Relaxed structures: Pm-3n W(100) on F-43m SiC(100)

4 cells of W(100) on 10 of SiC(100), with [010] along [02-1]; the film is strained by −3.4% and −3.4% in the plane and +2.2% along its normal. The learned potential PET-MAD placed the film on the substrate, for up to three pairs of terminations. DFT then relaxed up to 6 Å on each side of the interface, with the rest of the substrate held and the rest of the film rigid, and the same atoms of each slab alone.

The interface (C90Si90W80), relaxed in r2SCAN+rVV10:
260
Lattice="-3.0762 9.2285 0 -9.2285 -3.0762 0 0 0 46.08" pbc="T T F"
Si -7.7 -1.528 6.815
Si -4.624 1.548 6.815
Si -7.7 4.625 6.815
Si -1.548 4.625 6.815
Si -4.624 7.701 6.815
C -7.69 -2.406 8.454
C -7.691 -0.663 8.458
C -4.614 0.67 8.454
C -10.767 2.413 8.458
C -4.614 2.413 8.458
C -7.69 3.746 8.454
C -1.538 3.746 8.454
C -7.691 5.489 8.458
C -4.614 6.822 8.454
C -4.614 8.565 8.458
Si -9.229 -3.072 9.395
Si -9.23 0.002 9.395
Si -6.152 0.005 9.395
Si -3.078 0.002 9.395
Si -9.229 3.081 9.395
Si -6.154 3.078 9.395
Si -3.076 3.081 9.395
Si -9.23 6.155 9.395
Si -6.152 6.157 9.395
Si -3.078 6.155 9.395
C -9.31 -1.535 10.5
C -6.07 -1.535 10.499
C -9.147 1.541 10.499
C -6.234 1.541 10.5
C -2.994 1.541 10.499
C -9.31 4.617 10.5
C -6.07 4.617 10.499
C -3.158 4.617 10.5
C -6.234 7.693 10.5
C -2.994 7.693 10.499
Si -7.691 -1.536 11.561
Si -4.615 -1.536 11.631
Si -7.691 1.54 11.631
Si -4.615 1.541 11.561
Si -1.538 1.54 11.631
Si -10.767 4.616 11.631
Si -7.691 4.617 11.561
Si -4.615 4.616 11.631
Si -1.539 4.617 11.561
Si -4.615 7.693 11.561
C -7.691 -0.013 12.681
C -4.615 0.017 12.681
C -1.538 -0.013 12.681
C -10.767 3.063 12.681
C -7.691 3.093 12.681
C -4.615 3.063 12.681
C -1.538 3.093 12.681
C -7.691 6.139 12.681
C -10.767 6.169 12.681
C -4.615 6.169 12.681
Si -9.229 0 13.767
Si -6.152 0 13.767
Si -3.076 0 13.767
Si 0 0 13.767
Si -9.229 3.076 13.767
Si -6.152 3.076 13.767
Si -3.076 3.076 13.767
Si -9.229 6.152 13.767
Si -6.152 6.152 13.767
Si -3.076 6.152 13.767
C -9.229 -1.538 14.854
C -6.152 -1.538 14.854
C -9.229 1.538 14.854
C -6.152 1.538 14.854
C -3.076 1.538 14.854
C -9.229 4.614 14.854
C -6.152 4.614 14.854
C -3.076 4.614 14.854
C -6.152 7.69 14.854
C -3.076 7.69 14.854
Si -7.69 -1.538 15.942
Si -4.614 -1.538 15.942
Si -7.69 1.538 15.942
Si -4.614 1.538 15.942
Si -1.538 1.538 15.942
Si -10.767 4.614 15.942
Si -7.69 4.614 15.942
Si -4.614 4.614 15.942
Si -1.538 4.614 15.942
Si -4.614 7.69 15.942
C -7.69 0 17.03
C -4.614 0 17.03
C -1.538 0 17.03
C -10.767 3.076 17.03
C -7.69 3.076 17.03
C -4.614 3.076 17.03
C -1.538 3.076 17.03
C -10.767 6.152 17.03
C -7.69 6.152 17.03
C -4.614 6.152 17.03
Si -9.229 0 18.117
Si -6.152 0 18.117
Si -3.076 0 18.117
Si 0 0 18.117
Si -9.229 3.076 18.117
Si -6.152 3.076 18.117
Si -3.076 3.076 18.117
Si -9.229 6.152 18.117
Si -6.152 6.152 18.117
Si -3.076 6.152 18.117
C -9.229 -1.538 19.205
C -6.152 -1.538 19.205
C -9.229 1.538 19.205
C -6.152 1.538 19.205
C -3.076 1.538 19.205
C -9.229 4.614 19.205
C -6.152 4.614 19.205
C -3.076 4.614 19.205
C -6.152 7.69 19.205
C -3.076 7.69 19.205
Si -7.69 -1.538 20.292
Si -4.614 -1.538 20.292
Si -7.69 1.538 20.292
Si -4.614 1.538 20.292
Si -1.538 1.538 20.292
Si -10.767 4.614 20.292
Si -7.69 4.614 20.292
Si -4.614 4.614 20.292
Si -1.538 4.614 20.292
Si -4.614 7.69 20.292
C -7.68 -0.006 21.378
C -4.616 0.003 21.384
C -1.548 0.007 21.388
C -10.759 3.074 21.39
C -7.696 3.072 21.373
C -4.615 3.07 21.38
C -1.533 3.071 21.379
C -10.758 6.157 21.383
C -7.693 6.158 21.369
C -4.624 6.154 21.386
Si -9.226 -3.056 22.455
Si -9.215 -0.005 22.461
Si -6.147 0 22.479
Si -3.095 0.019 22.489
Si -9.213 3.074 22.487
Si -6.166 3.061 22.453
Si -3.072 3.053 22.468
Si -3.078 6.148 22.458
Si -9.208 6.166 22.473
Si -6.177 6.16 22.469
C -6.201 4.6 23.52
C -3.085 4.588 23.536
C -3.078 7.708 23.515
C -9.223 -1.525 23.567
C -6.143 -1.539 23.584
C -9.18 1.504 23.554
C -6.138 1.538 23.558
C -3.077 1.552 23.613
C -9.193 4.647 23.564
C -6.2 7.7 23.568
Si -4.678 4.551 24.549
Si -7.686 -1.527 24.647
Si -10.741 1.536 24.58
Si -10.758 4.661 24.59
Si -4.628 7.767 24.573
Si -4.644 -1.451 24.734
Si -7.628 1.545 24.689
Si -4.652 1.543 24.715
Si -1.506 1.48 24.698
Si -7.672 4.558 24.71
C -10.66 3.084 25.535
C -4.673 6.1 25.531
C -1.522 -0.053 25.753
C -7.557 -0.028 25.79
C -4.606 0.061 25.836
C -7.689 3.04 25.78
C -4.753 3.148 25.784
C -1.513 3.094 25.777
C -10.884 6.193 25.759
C -7.68 6.162 25.85
Si -3.04 6.297 26.267
Si -9.079 0.552 26.672
Si -3.2 2.679 26.669
Si -9.391 5.668 26.71
Si -5.995 6.726 26.676
W -3.015 0.041 27.411
W -9.208 3.131 27.403
W -3.278 8.948 27.402
W -6.427 2.844 27.482
W -7.672 -1.443 27.609
W -5.819 0.432 27.563
W -4.542 4.736 27.684
W -1.143 1.97 28.128
W -1.897 4.38 28.106
W -7.267 5.056 28.103
W -8.071 7.42 28.093
W -2.585 6.786 28.451
W -8.383 0.971 29.071
W -3.876 2.357 29.074
W -5.299 7.129 29.065
W -9.963 5.467 29.152
W -8.797 -1.773 30.348
W -4.196 -0.248 30.342
W -1.915 0.536 30.347
W -6.123 1.669 30.328
W -6.515 -1.012 30.363
W -8.037 3.593 30.38
W -5.707 4.354 30.362
W -10.307 2.81 30.519
W -1.512 3.223 30.474
W -3.435 5.112 30.49
W -7.638 6.292 30.464
W -3.083 7.897 30.567
W -8.4 0.888 31.683
W -3.827 2.415 31.679
W -9.948 5.52 31.716
W -5.367 7.045 31.694
W -7.651 -1.417 32.998
W -3.036 0.121 32.998
W -5.728 0.507 32.997
W -1.114 2.045 32.997
W -6.497 2.812 32.998
W -9.189 3.197 32.998
W -1.883 4.35 32.998
W -4.574 4.735 32.998
W -7.266 5.121 32.997
W -2.652 6.659 32.997
W -8.035 7.426 32.998
W -3.421 8.964 32.998
W -8.418 0.89 34.267
W -3.804 2.428 34.267
W -9.957 5.504 34.267
W -5.342 7.042 34.267
W -6.111 1.659 35.542
W -1.497 3.197 35.542
W -7.649 6.273 35.542
W -3.035 7.811 35.542
W -8.794 -1.8 35.577
W -6.504 -1.036 35.578
W -4.18 -0.262 35.577
W -1.89 0.502 35.578
W -10.333 2.815 35.577
W -8.042 3.578 35.578
W -5.718 4.353 35.577
W -3.428 5.116 35.578
W -8.418 0.889 36.85
W -3.803 2.427 36.85
W -9.956 5.503 36.85
W -5.342 7.041 36.85
W -5.724 0.496 38.035
W -1.11 2.034 38.035
W -6.494 2.82 38.032
W -1.88 4.358 38.032
W -7.262 5.11 38.035
W -2.648 6.648 38.035
W -8.032 7.434 38.032
W -3.418 8.972 38.032
W -7.647 -1.419 38.285
W -3.033 0.119 38.285
W -9.185 3.196 38.285
W -4.571 4.734 38.285
W -8.426 0.886 39.297
W -3.812 2.424 39.297
W -9.964 5.5 39.297
W -5.35 7.038 39.297

The strained slab of Pm-3n W(100) alone (W80), relaxed in r2SCAN+rVV10:
80
Lattice="-3.0762 9.2285 0 -9.2285 -3.0762 0 0 0 25.6" pbc="T T F"
W -7.665 -1.462 7.094
W -3.05 0.075 7.095
W -9.203 3.152 7.095
W -4.589 4.689 7.095
W -5.744 0.459 7.263
W -1.129 1.995 7.264
W -6.512 2.769 7.268
W -1.897 4.305 7.268
W -7.282 5.073 7.264
W -2.668 6.609 7.264
W -8.05 7.383 7.268
W -3.435 8.92 7.268
W -8.436 0.843 8.168
W -3.822 2.381 8.168
W -9.974 5.458 8.168
W -5.36 6.996 8.168
W -8.81 -1.844 9.658
W -6.524 -1.082 9.658
W -4.196 -0.306 9.658
W -1.909 0.456 9.658
W -6.129 1.613 9.689
W -10.348 2.771 9.658
W -1.514 3.151 9.689
W -8.062 3.532 9.658
W -5.733 4.309 9.658
W -3.448 5.07 9.658
W -7.667 6.227 9.689
W -3.053 7.765 9.689
W -8.436 0.844 10.882
W -3.821 2.382 10.882
W -9.974 5.458 10.882
W -5.359 6.996 10.882
W -7.667 -1.463 12.219
W -3.052 0.075 12.219
W -5.744 0.461 12.219
W -1.13 1.999 12.219
W -6.513 2.766 12.219
W -9.205 3.151 12.219
W -1.899 4.304 12.219
W -4.591 4.689 12.219
W -7.282 5.075 12.219
W -2.668 6.613 12.219
W -8.051 7.38 12.219
W -3.437 8.918 12.219
W -8.435 0.843 13.488
W -3.82 2.382 13.488
W -9.973 5.458 13.488
W -5.359 6.996 13.488
W -8.811 -1.846 14.799
W -6.52 -1.082 14.799
W -4.196 -0.308 14.799
W -1.906 0.456 14.799
W -6.127 1.612 14.764
W -10.349 2.769 14.799
W -1.513 3.151 14.764
W -8.058 3.532 14.799
W -5.734 4.307 14.799
W -3.444 5.07 14.799
W -7.665 6.227 14.764
W -3.051 7.765 14.764
W -8.434 0.843 16.072
W -3.82 2.381 16.072
W -9.972 5.457 16.072
W -5.358 6.995 16.072
W -5.74 0.45 17.257
W -1.126 1.988 17.257
W -6.511 2.774 17.253
W -1.896 4.312 17.253
W -7.278 5.064 17.257
W -2.664 6.602 17.257
W -8.049 7.388 17.253
W -3.434 8.926 17.253
W -7.663 -1.465 17.506
W -3.049 0.073 17.506
W -9.201 3.149 17.506
W -4.587 4.688 17.506
W -8.442 0.84 18.518
W -3.828 2.378 18.518
W -9.98 5.454 18.518
W -5.366 6.992 18.518

The interface (C90Si90W80), relaxed in r2SCAN+rVV10:
260
Lattice="-3.0762 9.2285 0 -9.2285 -3.0762 0 0 0 46.08" pbc="T T F"
C -4.616 0.035 6.905
C -7.692 3.111 6.905
C -1.539 3.111 6.905
C -10.768 6.187 6.905
C -4.616 6.187 6.905
Si -9.495 0.005 8.062
Si -5.89 0.003 8.064
Si -3.343 0.005 8.062
Si -8.966 3.08 8.064
Si -6.419 3.081 8.062
Si -2.813 3.08 8.064
Si -12.042 6.156 8.064
Si -9.495 6.157 8.062
Si -5.89 6.156 8.064
Si -3.343 6.157 8.062
C -9.232 -1.535 9.113
C -6.149 -1.536 9.113
C -9.225 1.54 9.113
C -6.156 1.541 9.113
C -3.073 1.54 9.113
C -9.232 4.617 9.113
C -6.149 4.617 9.113
C -3.08 4.617 9.113
C -6.156 7.693 9.113
C -3.073 7.693 9.113
Si -7.69 -1.525 10.211
Si -7.69 1.529 10.213
Si -1.538 1.529 10.213
Si -10.766 1.551 10.211
Si -4.614 1.551 10.211
Si -10.766 4.606 10.213
Si -7.69 4.627 10.211
Si -4.614 4.605 10.213
Si -7.69 7.682 10.213
Si -4.614 7.704 10.211
C -7.69 0.002 11.291
C -4.616 0.002 11.286
C -1.538 0.002 11.291
C -10.767 3.078 11.291
C -7.692 3.078 11.286
C -4.614 3.078 11.291
C -1.54 3.078 11.286
C -10.768 6.154 11.286
C -7.69 6.154 11.291
C -4.616 6.154 11.286
Si -9.23 0 12.382
Si -6.152 0 12.383
Si -3.078 0 12.382
Si 0 0 12.383
Si -9.228 3.077 12.383
Si -6.154 3.076 12.382
Si -3.076 3.077 12.383
Si -9.23 6.153 12.382
Si -6.152 6.153 12.383
Si -3.078 6.153 12.382
C -9.229 -1.538 13.461
C -6.152 -1.538 13.461
C -9.229 1.538 13.461
C -6.152 1.538 13.461
C -3.076 1.538 13.461
C -9.229 4.614 13.461
C -6.152 4.614 13.461
C -3.076 4.614 13.461
C -6.152 7.69 13.461
C -3.076 7.69 13.461
Si -7.69 -1.538 14.549
Si -4.614 -1.538 14.549
Si -7.69 1.538 14.549
Si -4.614 1.538 14.549
Si -1.538 1.538 14.549
Si -10.767 4.614 14.549
Si -7.69 4.614 14.549
Si -4.614 4.614 14.549
Si -1.538 4.614 14.549
Si -4.614 7.69 14.549
C -7.69 0 15.636
C -4.614 0 15.636
C -1.538 0 15.636
C -10.767 3.076 15.636
C -7.69 3.076 15.636
C -4.614 3.076 15.636
C -1.538 3.076 15.636
C -10.767 6.152 15.636
C -7.69 6.152 15.636
C -4.614 6.152 15.636
Si -9.229 0 16.724
Si -6.152 0 16.724
Si -3.076 0 16.724
Si 0 0 16.724
Si -9.229 3.076 16.724
Si -6.152 3.076 16.724
Si -3.076 3.076 16.724
Si -9.229 6.152 16.724
Si -6.152 6.152 16.724
Si -3.076 6.152 16.724
C -9.229 -1.538 17.811
C -6.152 -1.538 17.811
C -9.229 1.538 17.811
C -6.152 1.538 17.811
C -3.076 1.538 17.811
C -9.229 4.614 17.811
C -6.152 4.614 17.811
C -3.076 4.614 17.811
C -6.152 7.69 17.811
C -3.076 7.69 17.811
Si -7.69 -1.538 18.899
Si -4.614 -1.538 18.899
Si -7.69 1.538 18.899
Si -4.614 1.538 18.899
Si -1.538 1.538 18.899
Si -10.767 4.614 18.899
Si -7.69 4.614 18.899
Si -4.614 4.614 18.899
Si -1.538 4.614 18.899
Si -4.614 7.69 18.899
C -7.69 0 19.987
C -4.614 0 19.987
C -1.538 0 19.987
C -10.767 3.076 19.987
C -7.69 3.076 19.987
C -4.614 3.076 19.987
C -1.538 3.076 19.987
C -10.767 6.152 19.987
C -7.69 6.152 19.987
C -4.614 6.152 19.987
Si -9.229 -3.064 21.081
Si -9.232 -0.002 21.08
Si -6.148 0.001 21.08
Si -3.075 0.003 21.07
Si -9.228 3.07 21.079
Si -6.151 3.064 21.081
Si -3.078 3.073 21.07
Si -6.154 6.142 21.075
Si -9.229 6.158 21.079
Si -3.074 6.162 21.075
C -3.08 4.614 22.137
C -6.148 7.69 22.136
C -9.235 -1.53 22.184
C -6.146 -1.529 22.17
C -9.234 1.528 22.169
C -6.146 1.529 22.183
C -3.077 1.538 22.164
C -9.229 4.614 22.155
C -6.158 4.593 22.169
C -3.071 7.712 22.169
Si -4.598 4.603 23.227
Si -1.567 4.608 23.238
Si -7.661 7.697 23.238
Si -4.63 7.702 23.227
Si -7.685 -1.512 23.265
Si -7.695 1.512 23.265
Si -4.595 1.527 23.277
Si -1.558 1.55 23.277
Si -10.746 4.629 23.256
Si -7.711 4.598 23.256
C -1.574 -0.019 24.349
C -7.761 3.037 24.343
C -10.816 3.076 24.294
C -10.696 6.191 24.342
C -7.641 6.152 24.294
C -4.614 6.152 24.29
C -7.69 0 24.397
C -4.567 -0.022 24.361
C -4.579 3.095 24.35
C -1.585 3.098 24.361
Si -9.202 -3.063 25.296
Si -6.179 3.063 25.297
Si -3.106 6.115 25.377
Si -6.123 6.191 25.377
Si -9.284 0.008 25.475
Si -6.097 -0.009 25.475
Si -9.361 2.989 25.49
Si -9.096 6.239 25.489
Si -3.069 -0.06 25.599
Si -3.083 3.136 25.6
C -9.229 4.614 26.279
C -9.404 -1.625 26.402
C -5.977 1.624 26.403
C -3.13 4.694 26.628
C -6.098 7.61 26.629
W -4.916 -1.533 27.579
W -10.465 1.53 27.579
W -4.217 1.172 27.737
W -1.934 1.901 27.736
W -6.175 3.145 27.825
W -3.053 9.156 27.823
W -10.353 4.166 27.921
W -8.103 5.059 27.921
W -5.804 5.822 27.863
W -3.423 6.478 27.866
W -8.81 -0.441 28.007
W -6.57 0.438 28.008
W -3.811 3.874 28.758
W -5.416 8.427 28.756
W -8.398 2.34 29.045
W -10.059 6.885 29.044
W -3.076 1.536 30.241
W -4.988 -0.369 30.3
W -1.164 3.442 30.3
W -1.921 5.737 30.323
W -4.614 6.151 30.327
W -7.307 6.564 30.323
W -7.69 -0.002 30.441
W -0.405 1.117 30.352
W -5.747 1.955 30.353
W -6.516 4.26 30.38
W -9.228 4.612 30.404
W -2.713 8.041 30.38
W -2.319 -0.766 31.522
W -3.833 3.838 31.522
W -8.454 2.314 31.62
W -10.002 6.91 31.619
W -8.843 -0.386 32.908
W -6.537 0.382 32.908
W -4.229 1.152 32.908
W -1.923 1.92 32.908
W -6.152 3.074 32.908
W -10.381 4.228 32.908
W -1.538 4.612 32.908
W -8.075 4.996 32.908
W -5.767 5.766 32.908
W -3.461 6.534 32.908
W -7.69 7.688 32.908
W -3.076 9.226 32.908
W -8.458 2.305 34.177
W -3.844 3.843 34.177
W -9.996 6.919 34.177
W -5.382 8.457 34.177
W -4.994 -0.395 35.488
W -7.688 -0.003 35.453
W -10.383 0.39 35.488
W -0.38 1.143 35.488
W -3.074 1.535 35.453
W -5.768 1.928 35.488
W -6.532 4.219 35.488
W -9.226 4.611 35.453
W -11.921 5.005 35.488
W -1.918 5.757 35.488
W -4.612 6.149 35.453
W -7.307 6.543 35.488
W -8.457 2.304 36.761
W -3.843 3.842 36.761
W -9.995 6.919 36.761
W -5.381 8.457 36.761
W -8.848 -0.393 37.942
W -6.526 0.385 37.946
W -4.233 1.145 37.942
W -1.912 1.923 37.946
W -10.386 4.221 37.942
W -8.064 5 37.946
W -5.771 5.759 37.942
W -3.45 6.538 37.946
W -10.763 1.534 38.195
W -6.148 3.072 38.195
W -12.301 6.148 38.195
W -7.686 7.686 38.195
W -6.921 -2.301 39.207
W -2.307 -0.763 39.207
W -8.459 2.313 39.207
W -3.845 3.851 39.207

The interface (C90Si90W80), relaxed in r2SCAN+rVV10:
260
Lattice="-3.0762 9.2285 0 -9.2285 -3.0762 0 0 0 44.8" pbc="T T F"
C -4.616 0.035 6.626
C -7.692 3.111 6.626
C -1.539 3.111 6.626
C -10.768 6.187 6.626
C -4.616 6.187 6.626
Si -9.495 0.005 7.783
Si -5.89 0.003 7.785
Si -3.343 0.005 7.783
Si -8.966 3.08 7.785
Si -6.419 3.081 7.783
Si -2.813 3.08 7.785
Si -12.042 6.156 7.785
Si -9.495 6.157 7.783
Si -5.89 6.156 7.785
Si -3.343 6.157 7.783
C -9.232 -1.535 8.834
C -6.149 -1.536 8.834
C -9.225 1.54 8.834
C -6.156 1.541 8.834
C -3.073 1.54 8.834
C -9.232 4.617 8.834
C -6.149 4.617 8.834
C -3.08 4.617 8.834
C -6.156 7.693 8.834
C -3.073 7.693 8.834
Si -7.69 -1.525 9.932
Si -7.69 1.529 9.934
Si -1.538 1.529 9.934
Si -10.766 1.551 9.932
Si -4.614 1.551 9.932
Si -10.766 4.606 9.934
Si -7.69 4.627 9.932
Si -4.614 4.605 9.934
Si -7.69 7.682 9.934
Si -4.614 7.704 9.932
C -7.69 0.002 11.012
C -4.616 0.002 11.007
C -1.538 0.002 11.012
C -10.767 3.078 11.012
C -7.692 3.078 11.007
C -4.614 3.078 11.012
C -1.54 3.078 11.007
C -10.768 6.154 11.007
C -7.69 6.154 11.012
C -4.616 6.154 11.007
Si -9.23 0 12.103
Si -6.152 0 12.104
Si -3.078 0 12.103
Si 0 0 12.104
Si -9.228 3.077 12.104
Si -6.154 3.076 12.103
Si -3.076 3.077 12.104
Si -9.23 6.153 12.103
Si -6.152 6.153 12.104
Si -3.078 6.153 12.103
C -9.229 -1.538 13.182
C -6.152 -1.538 13.182
C -9.229 1.538 13.182
C -6.152 1.538 13.182
C -3.076 1.538 13.182
C -9.229 4.614 13.182
C -6.152 4.614 13.182
C -3.076 4.614 13.182
C -6.152 7.69 13.182
C -3.076 7.69 13.182
Si -7.69 -1.538 14.27
Si -4.614 -1.538 14.27
Si -7.69 1.538 14.27
Si -4.614 1.538 14.27
Si -1.538 1.538 14.27
Si -10.767 4.614 14.27
Si -7.69 4.614 14.27
Si -4.614 4.614 14.27
Si -1.538 4.614 14.27
Si -4.614 7.69 14.27
C -7.69 0 15.357
C -4.614 0 15.357
C -1.538 0 15.357
C -10.767 3.076 15.357
C -7.69 3.076 15.357
C -4.614 3.076 15.357
C -1.538 3.076 15.357
C -10.767 6.152 15.357
C -7.69 6.152 15.357
C -4.614 6.152 15.357
Si -9.229 0 16.445
Si -6.152 0 16.445
Si -3.076 0 16.445
Si 0 0 16.445
Si -9.229 3.076 16.445
Si -6.152 3.076 16.445
Si -3.076 3.076 16.445
Si -9.229 6.152 16.445
Si -6.152 6.152 16.445
Si -3.076 6.152 16.445
C -9.229 -1.538 17.532
C -6.152 -1.538 17.532
C -9.229 1.538 17.532
C -6.152 1.538 17.532
C -3.076 1.538 17.532
C -9.229 4.614 17.532
C -6.152 4.614 17.532
C -3.076 4.614 17.532
C -6.152 7.69 17.532
C -3.076 7.69 17.532
Si -7.69 -1.538 18.62
Si -4.614 -1.538 18.62
Si -7.69 1.538 18.62
Si -4.614 1.538 18.62
Si -1.538 1.538 18.62
Si -10.767 4.614 18.62
Si -7.69 4.614 18.62
Si -4.614 4.614 18.62
Si -1.538 4.614 18.62
Si -4.614 7.69 18.62
C -7.69 0 19.708
C -4.614 0 19.708
C -1.538 0 19.708
C -10.767 3.076 19.708
C -7.69 3.076 19.708
C -4.614 3.076 19.708
C -1.538 3.076 19.708
C -10.767 6.152 19.708
C -7.69 6.152 19.708
C -4.614 6.152 19.708
Si -9.232 0.027 20.793
Si -6.152 0.002 20.8
Si -3.076 0.001 20.786
Si -0.006 0.001 20.788
Si -9.217 3.062 20.801
Si -6.152 3.056 20.811
Si -3.081 3.086 20.801
Si -9.218 6.146 20.802
Si -6.154 6.124 20.793
Si -3.08 6.14 20.79
C -9.24 -1.503 21.846
C -6.168 7.671 21.832
C -6.132 -1.531 21.881
C -6.188 1.527 21.922
C -9.227 1.556 21.938
C -3.1 1.557 21.867
C -9.21 4.583 21.889
C -6.133 4.579 21.908
C -3.067 4.625 21.919
C -3.101 7.669 21.859
Si -7.703 -1.488 22.903
Si -1.55 1.566 22.923
Si -10.783 4.573 22.898
Si -4.669 7.656 22.924
Si -4.635 1.517 22.974
Si -10.766 1.563 23.03
Si -7.66 4.553 23.006
Si -4.595 4.6 23.03
Si -7.643 7.684 22.961
Si -7.707 1.525 23.09
C -10.801 6.154 23.846
C -1.594 0 23.897
C -4.57 -0.01 24.046
C -7.644 6.107 23.998
C -7.677 -0.059 24.141
C -4.586 3.031 24.098
C -1.504 3.082 24.084
C -4.677 6.157 24.092
C -10.822 3.144 24.154
C -7.689 3.075 24.242
Si -9.29 6.236 24.818
Si -3.091 9.138 24.833
Si -6.063 -0.162 25.197
Si -3.032 0.098 25.156
Si -3.076 2.765 25.165
Si -3.209 6.488 25.238
Si -9.203 -0.253 25.303
Si -6.009 3.091 25.325
Si -9.348 3.498 25.311
Si -6.179 6.143 25.273
C -9.422 -1.914 26.174
W -1.674 4.5 26.225
C -6.357 7.767 26.228
C -5.95 1.396 26.267
C -9.402 5.122 26.269
W -7.965 2.03 26.622
W -8.566 7.11 26.883
W -4.174 8.392 26.852
C -3.431 3.566 27.066
W -1.994 1.755 27.311
W -5.502 4.199 27.646
W -3.355 6.052 27.823
W -6.514 0.072 27.907
W -8.066 4.6 27.879
W -4.632 1.907 28.003
W -6.082 6.513 28.019
W -8.452 -1.878 28.053
W -10.694 5.062 28.064
W -3.694 -0.337 28.152
W -9.237 0.403 28.257
W -9.964 2.752 28.329
W -2.693 3.832 29.133
W -7.243 2.348 29.291
W -4.154 8.514 29.316
W -8.806 6.975 29.363
W -5.338 0.437 30.543
W -3.018 1.219 30.518
W -4.946 3.133 30.521
W -6.88 5.034 30.531
W -4.562 5.806 30.507
W -7.62 -0.342 30.583
W -0.72 1.958 30.554
W -9.178 4.276 30.595
W -11.107 6.185 30.612
W -2.286 6.569 30.587
W -6.485 7.725 30.576
W -9.586 1.567 30.673
W -2.674 3.883 31.844
W -7.246 2.363 31.874
W -8.798 6.967 31.9
W -4.2 8.507 31.886
W -8.418 -1.873 33.142
W -3.804 -0.336 33.142
W -6.495 0.05 33.142
W -9.187 0.436 33.142
W -1.881 1.588 33.142
W -4.573 1.974 33.142
W -9.956 2.741 33.142
W -5.342 4.279 33.142
W -8.033 4.664 33.142
W -10.725 5.05 33.142
W -3.419 6.202 33.142
W -6.111 6.588 33.142
W -7.264 2.356 34.451
W -2.65 3.894 34.451
W -8.802 6.97 34.451
W -4.188 8.508 34.451
W -7.642 -0.334 35.692
W -5.347 0.433 35.69
W -3.027 1.204 35.692
W -9.571 1.587 35.663
W -0.733 1.971 35.69
W -4.957 3.125 35.663
W -9.18 4.281 35.692
W -6.885 5.047 35.69
W -4.565 5.819 35.692
W -11.109 6.201 35.663
W -2.271 6.585 35.69
W -6.495 7.74 35.663
W -7.263 2.357 37.145
W -2.649 3.895 37.145
W -8.801 6.971 37.145
W -4.187 8.509 37.145
W -8.42 -1.877 38.082
W -3.806 -0.339 38.082
W -9.183 0.431 38.073
W -4.569 1.969 38.073
W -9.958 2.737 38.082
W -5.344 4.275 38.082
W -10.721 5.046 38.073
W -6.107 6.584 38.073
W -6.495 0.046 38.274
W -1.881 1.584 38.274
W -8.034 4.66 38.274
W -3.419 6.198 38.274

The strained slab of Pm-3n W(100) alone (W80), relaxed in r2SCAN+rVV10:
80
Lattice="-3.0762 9.2285 0 -9.2285 -3.0762 0 0 0 25.6" pbc="T T F"
W -7.175 2.557 7.108
W -2.561 4.095 7.108
W -8.713 7.171 7.108
W -4.099 8.709 7.108
W -6.406 0.25 8.129
W -1.792 1.788 8.129
W -7.944 4.864 8.129
W -3.33 6.402 8.129
W -8.322 -1.688 8.287
W -3.708 -0.149 8.287
W -9.104 0.65 8.286
W -4.49 2.188 8.286
W -9.861 2.927 8.287
W -5.246 4.465 8.287
W -10.642 5.264 8.286
W -6.028 6.802 8.286
W -7.175 2.557 9.542
W -2.561 4.095 9.542
W -8.713 7.171 9.542
W -4.099 8.709 9.542
W -9.87 -0.904 10.779
W -7.557 -0.133 10.779
W -5.255 0.634 10.779
W -2.942 1.405 10.779
W -9.482 1.788 10.838
W -4.868 3.326 10.838
W -11.408 3.71 10.779
W -9.095 4.481 10.779
W -6.794 5.248 10.779
W -4.481 6.019 10.779
W -11.02 6.402 10.838
W -6.406 7.941 10.838
W -7.175 2.557 12.128
W -2.561 4.095 12.128
W -8.713 7.171 12.128
W -4.099 8.71 12.128
W -8.329 -1.673 13.382
W -3.715 -0.135 13.382
W -6.406 0.25 13.382
W -9.098 0.636 13.382
W -1.792 1.788 13.382
W -4.484 2.174 13.382
W -9.867 2.941 13.382
W -5.253 4.479 13.382
W -7.944 4.864 13.382
W -10.636 5.25 13.382
W -3.33 6.402 13.382
W -6.022 6.789 13.382
W -7.175 2.556 14.691
W -2.561 4.094 14.691
W -8.713 7.171 14.691
W -4.099 8.709 14.691
W -9.873 -0.905 15.931
W -7.553 -0.133 15.932
W -5.259 0.633 15.931
W -2.938 1.405 15.932
W -9.482 1.788 15.904
W -4.868 3.326 15.904
W -11.411 3.709 15.931
W -9.091 4.481 15.932
W -6.797 5.247 15.931
W -4.477 6.019 15.932
W -11.02 6.402 15.904
W -6.406 7.94 15.904
W -7.174 2.557 17.385
W -2.56 4.095 17.385
W -8.713 7.171 17.385
W -4.098 8.709 17.385
W -8.331 -1.677 18.322
W -3.717 -0.139 18.322
W -9.094 0.632 18.314
W -4.48 2.17 18.314
W -9.87 2.938 18.322
W -5.255 4.476 18.322
W -10.632 5.246 18.314
W -6.018 6.784 18.314
W -6.407 0.247 18.515
W -1.792 1.785 18.515
W -7.945 4.861 18.515
W -3.331 6.399 18.515
